Relaxed structures from a DFT study of OsO4 adsorbed on α-cristobalite SiO2(101) with 4.9 single silanols per nm²

They can include metastable forms and reference structures, such as a clean host or a free molecule. Learned potentials proposed many of the starting structures, and made any amorphous part.

A slab (H16O68OsSi32), relaxed in r2SCAN+rVV10 with the first 40 atoms held:
117
Lattice="12.8567 0 0 -2.0524 12.6918 0 0 0 25" pbc="T T F"
H 7.08 2.814 5
H 3.353 5.987 5
H -0.375 9.16 5
H 8.755 12.333 5
H 1.73 0.184 5.474
H 10.859 3.357 5.474
H 7.132 6.53 5.474
H 3.405 9.703 5.474
O 5.86 1.102 6.332
O 2.133 4.275 6.332
O 11.262 7.448 6.332
O 7.535 10.621 6.332
Si 6.589 2.542 6.355
Si 2.862 5.715 6.355
Si -0.866 8.888 6.355
Si 8.264 12.061 6.355
Si 2.254 0.294 6.843
O 9.267 0.518 6.773
Si 11.383 3.467 6.843
O 5.539 3.691 6.773
Si 7.656 6.64 6.843
O 1.812 6.864 6.773
Si 3.929 9.813 6.843
O 10.941 10.037 6.773
O 0 2.816 6.898
O 9.129 5.989 6.898
O 5.402 9.162 6.898
O 1.675 12.335 6.898
Si 5.232 0.017 7.345
O 2.383 1.84 7.29
Si 1.505 3.19 7.345
O 11.512 5.013 7.29
Si 10.634 6.363 7.345
O 7.785 8.186 7.29
Si 6.907 9.536 7.345
O 4.058 11.358 7.29
O 7.806 2.577 7.414
O 4.078 5.75 7.414
O 0.351 8.923 7.414
O 9.48 12.096 7.414
Si 10.775 11.237 7.849
Si 9.107 1.719 7.853
O 10.408 2.676 7.864
Si 5.379 4.894 7.853
O 6.681 5.849 7.862
Si 1.65 8.065 7.853
O 2.953 9.021 7.864
O -0.774 12.188 7.865
O 5.234 0.625 8.843
O 1.531 3.826 8.826
O 10.665 7.009 8.821
O 6.942 10.186 8.818
O 10.531 10.658 9.336
O 8.929 1.149 9.354
O 5.2 4.338 9.36
O 1.459 7.495 9.354
O 0.107 2.136 10.244
O 9.222 5.328 10.224
O 5.471 8.518 10.206
Si 4.591 0.409 10.308
Si 0.869 3.566 10.269
Si 9.997 6.75 10.26
Si 6.268 9.928 10.253
O 1.711 11.709 10.322
O 3.616 1.65 10.649
O -0.165 4.763 10.603
O 8.967 7.945 10.6
O 5.251 11.134 10.594
Si 9.415 1.358 10.887
Si 5.682 4.558 10.893
Si 1.932 7.69 10.89
Si 11.046 10.832 10.859
O -0.345 10.18 11.006
O 10.885 0.745 11.132
O 7.15 3.941 11.14
O 3.413 7.095 11.122
O 9.525 2.922 11.271
O 5.802 6.125 11.273
O 2.036 9.251 11.3
O -1.661 12.391 11.256
O 5.774 0.405 11.413
Si 12.44 1.092 11.377
O 2.025 3.604 11.398
Si 8.701 4.304 11.374
O 11.158 6.768 11.387
Si 4.954 7.494 11.358
O 7.421 9.933 11.386
Si 1.165 10.611 11.382
Si -0.386 5.893 11.744
Si 8.736 9.065 11.748
Si 5.056 12.253 11.747
O 8.361 0.577 11.833
Si 3.366 2.785 11.781
O 4.629 3.793 11.848
O 0.893 6.88 11.832
O 10.011 10.057 11.834
O -0.182 1.765 12.842
O 8.932 5.003 12.83
O 5.159 8.228 12.805
O 1.276 11.269 12.86
H 0.715 1.694 13.198
O 3.025 2.129 13.224
H 9.836 4.955 13.172
O -0.745 5.183 13.165
H 6.055 8.183 13.169
O 8.38 8.341 13.162
H 4.916 10.524 13.158
O 4.868 11.49 13.182
H 8.729 7.454 13.307
H -0.339 4.33 13.352
H 3.702 1.58 13.64
H 1.665 10.745 13.567
O 5.315 0.762 14.46
O 3.008 10.705 15.109
Os 3.648 12.218 15.571
O 5.31 12.136 15.889
O 2.894 12.631 17.03

A slab (H16O68OsSi32), relaxed in r2SCAN+rVV10 with the first 40 atoms held:
117
Lattice="12.8567 0 0 -2.0524 12.6918 0 0 0 25" pbc="T T F"
H 7.08 2.814 5
H 3.353 5.987 5
H -0.375 9.16 5
H 8.755 12.333 5
H 1.73 0.184 5.474
H 10.859 3.357 5.474
H 7.132 6.53 5.474
H 3.405 9.703 5.474
O 5.86 1.102 6.332
O 2.133 4.275 6.332
O 11.262 7.448 6.332
O 7.535 10.621 6.332
Si 6.589 2.542 6.355
Si 2.862 5.715 6.355
Si -0.866 8.888 6.355
Si 8.264 12.061 6.355
Si 2.254 0.294 6.843
O 9.267 0.518 6.773
Si 11.383 3.467 6.843
O 5.539 3.691 6.773
Si 7.656 6.64 6.843
O 1.812 6.864 6.773
Si 3.929 9.813 6.843
O 10.941 10.037 6.773
O 0 2.816 6.898
O 9.129 5.989 6.898
O 5.402 9.162 6.898
O 1.675 12.335 6.898
Si 5.232 0.017 7.345
O 2.383 1.84 7.29
Si 1.505 3.19 7.345
O 11.512 5.013 7.29
Si 10.634 6.363 7.345
O 7.785 8.186 7.29
Si 6.907 9.536 7.345
O 4.058 11.358 7.29
O 7.806 2.577 7.414
O 4.078 5.75 7.414
O 0.351 8.923 7.414
O 9.48 12.096 7.414
Si 9.108 1.72 7.849
Si 1.649 8.064 7.849
O 10.408 2.678 7.862
Si 5.378 4.89 7.851
O 6.678 5.849 7.863
O 2.952 9.019 7.865
Si 10.777 11.237 7.851
O -0.775 12.19 7.864
O 5.254 0.64 8.834
O 1.53 3.836 8.823
O 10.662 7.016 8.819
O 6.912 10.173 8.829
O 8.94 1.148 9.349
O 5.197 4.298 9.343
O 1.452 7.47 9.339
O 10.553 10.664 9.344
O 9.187 5.376 10.228
Si 4.587 0.433 10.287
O 0.101 2.175 10.256
Si 0.872 3.599 10.272
Si 9.987 6.782 10.259
O 5.458 8.568 10.308
Si 6.258 9.976 10.288
O 1.7 11.739 10.29
O 3.598 1.67 10.599
O -0.148 4.806 10.606
O 8.977 7.996 10.594
O 5.271 11.205 10.625
Si 9.427 1.39 10.875
Si 5.682 4.531 10.872
Si 1.934 7.704 10.866
Si 11.063 10.862 10.868
O -0.33 10.217 11.048
O 10.889 0.766 11.141
O 7.153 3.922 11.128
O 3.403 7.085 11.111
O 9.556 2.962 11.221
O 5.803 6.108 11.195
O 2.06 9.275 11.204
O -1.651 12.426 11.245
O 5.743 0.445 11.419
Si 12.442 1.121 11.383
O 2.033 3.636 11.399
Si 8.696 4.319 11.361
O 11.145 6.786 11.391
Si 4.945 7.46 11.372
O 7.432 9.987 11.403
Si 1.199 10.63 11.361
Si -0.383 5.934 11.746
Si 8.745 9.108 11.749
O 8.359 0.648 11.831
Si 3.36 2.782 11.755
O 4.633 3.776 11.842
O 0.883 6.94 11.835
O 10.022 10.095 11.844
Si 5.044 12.329 11.778
O 8.918 4.993 12.829
O 1.385 11.263 12.846
O -0.179 1.78 12.853
O 5.125 8.027 12.894
H 0.729 1.741 13.186
O 3.01 2.059 13.171
H 9.818 4.941 13.179
O -0.718 5.23 13.177
H 6.032 8.073 13.228
O 8.382 8.38 13.161
O 4.785 11.666 13.233
H 8.774 7.518 13.335
H 3.49 1.254 13.394
H -0.298 4.386 13.369
H 1.899 10.734 13.466
H 5.494 11.158 13.632
O 3.244 5.999 13.923
O 2.551 8.718 14.115
Os 3.121 7.346 14.951
O 4.602 7.666 15.718
O 1.989 6.97 16.156

A slab (H16O68OsSi32), relaxed in r2SCAN+rVV10 with the first 40 atoms held:
117
Lattice="12.8567 0 0 -2.0524 12.6918 0 0 0 25" pbc="T T F"
H 7.08 2.814 5
H 3.353 5.987 5
H -0.375 9.16 5
H 8.755 12.333 5
H 1.73 0.184 5.474
H 10.859 3.357 5.474
H 7.132 6.53 5.474
H 3.405 9.703 5.474
O 5.86 1.102 6.332
O 2.133 4.275 6.332
O 11.262 7.448 6.332
O 7.535 10.621 6.332
Si 6.589 2.542 6.355
Si 2.862 5.715 6.355
Si -0.866 8.888 6.355
Si 8.264 12.061 6.355
Si 2.254 0.294 6.843
O 9.267 0.518 6.773
Si 11.383 3.467 6.843
O 5.539 3.691 6.773
Si 7.656 6.64 6.843
O 1.812 6.864 6.773
Si 3.929 9.813 6.843
O 10.941 10.037 6.773
O 0 2.816 6.898
O 9.129 5.989 6.898
O 5.402 9.162 6.898
O 1.675 12.335 6.898
Si 5.232 0.017 7.345
O 2.383 1.84 7.29
Si 1.505 3.19 7.345
O 11.512 5.013 7.29
Si 10.634 6.363 7.345
O 7.785 8.186 7.29
Si 6.907 9.536 7.345
O 4.058 11.358 7.29
O 7.806 2.577 7.414
O 4.078 5.75 7.414
O 0.351 8.923 7.414
O 9.48 12.096 7.414
Si 5.378 4.89 7.85
Si 9.106 1.72 7.852
O 10.408 2.675 7.863
O 6.677 5.85 7.863
Si 1.65 8.065 7.851
O 2.953 9.019 7.864
Si 10.78 11.237 7.854
O -0.775 12.194 7.863
O 5.24 0.66 8.825
O 1.52 3.836 8.822
O 10.657 7.016 8.819
O 6.916 10.177 8.827
O 5.203 4.281 9.335
O 1.451 7.488 9.347
O 8.923 1.149 9.353
O 10.591 10.663 9.354
O 9.177 5.376 10.229
Si 4.567 0.434 10.27
O 0.065 2.189 10.255
Si 0.847 3.608 10.266
Si 9.974 6.785 10.256
O 5.444 8.573 10.294
Si 6.251 9.976 10.279
O 1.73 11.71 10.26
O 3.553 1.646 10.609
O -0.167 4.82 10.596
O 8.963 8.003 10.58
O 5.258 11.205 10.609
Si 9.401 1.387 10.884
Si 5.678 4.53 10.864
Si 1.928 7.707 10.88
Si 11.063 10.879 10.89
O 10.862 0.762 11.148
O 3.397 7.09 11.113
O -0.324 10.269 11.144
O 9.533 2.957 11.232
O 7.145 3.93 11.15
O 5.786 6.109 11.162
O 2.057 9.275 11.241
O -1.675 12.448 11.252
O 5.729 0.469 11.397
Si 12.411 1.137 11.386
O 2.01 3.637 11.391
Si 8.691 4.326 11.373
O 11.13 6.801 11.389
Si 4.939 7.465 11.366
O 7.417 9.989 11.402
Si 1.223 10.649 11.385
Si 3.335 2.783 11.744
Si -0.401 5.944 11.743
Si 8.733 9.109 11.743
O 8.334 0.635 11.841
O 4.619 3.765 11.821
O 0.868 6.941 11.831
O 10.007 10.101 11.841
Si 5.014 12.328 11.753
O 8.941 5.006 12.832
O -0.217 1.801 12.854
O 5.157 8.02 12.886
O 1.449 11.304 12.858
O 8.367 8.369 13.147
H 0.685 1.758 13.198
O 2.998 2.104 13.186
H 9.849 4.955 13.163
O -0.759 5.231 13.163
H 6.081 8.069 13.172
H 2.348 11.248 13.208
O 4.661 11.638 13.184
H 8.742 7.496 13.309
H 3.462 1.296 13.428
H -0.299 4.415 13.386
H 5.234 10.945 13.521
O 3.194 5.605 13.76
O 5.952 5.357 14.145
Os 4.446 5.56 14.909
O 4.449 6.989 15.825
O 4.181 4.247 15.951
